Relaxed structures from a DFT study of gaseous BMe(OiPr); name: isopropoxo(methyl)boron

They can include metastable forms and fragments. An ion may have rearranged or come apart. Learned potentials proposed many of the starting structures.

The neutral form of BMe(OiPr) (1 B, 4 C, 10 H and 1 O atoms, doublet), relaxed in ωB97X-D3(BJ):
16
pbc="F F F"
B 1.34 0.798 0.575
C 1.684 2.034 1.479
H 0.778 2.553 1.837
H 2.279 1.716 2.35
H 2.31 2.753 0.925
C -1 -0.247 -1.746
C -0.207 -0.733 -0.543
C -0.962 -1.744 0.305
O 0.096 0.41 0.285
H -1.249 -1.091 -2.407
H -0.418 0.488 -2.323
H -1.937 0.23 -1.419
H 0.75 -1.169 -0.879
H -1.898 -1.303 0.684
H -1.211 -2.635 -0.291
H -0.353 -2.06 1.166

The cation of BMe(OiPr) (1 B, 4 C, 10 H and 1 O atoms, charge +1, singlet), relaxed in ωB97X-D3(BJ):
16
pbc="F F F"
B 0.958 1.108 0.743
C 1.492 2.201 1.639
H 0.689 2.914 1.886
H 1.884 1.766 2.572
H 2.305 2.743 1.128
C -1.197 -0.204 -1.635
C -0.133 -0.873 -0.8
C -0.611 -1.911 0.185
O 0.54 0.225 0.012
H -1.644 -0.969 -2.287
H -0.775 0.582 -2.276
H -1.995 0.215 -1.003
H 0.705 -1.235 -1.41
H -1.401 -1.509 0.836
H -1.033 -2.75 -0.388
H 0.216 -2.302 0.796

The anion of BMe(OiPr) (1 B, 4 C, 10 H and 1 O atoms, charge -1, singlet), relaxed in ωB97X-D3(BJ):
16
pbc="F F F"
B 1.58 0.72 0.42
C 1.634 1.995 1.412
H 0.863 2.753 1.153
H 1.403 1.626 2.434
H 2.619 2.484 1.455
C -1.074 -0.208 -1.683
C -0.169 -0.698 -0.556
C -0.854 -1.732 0.334
O 0.225 0.407 0.233
H -1.4 -1.045 -2.325
H -0.531 0.522 -2.304
H -1.97 0.29 -1.272
H 0.745 -1.146 -0.991
H -1.738 -1.292 0.827
H -1.178 -2.61 -0.252
H -0.153 -2.066 1.115
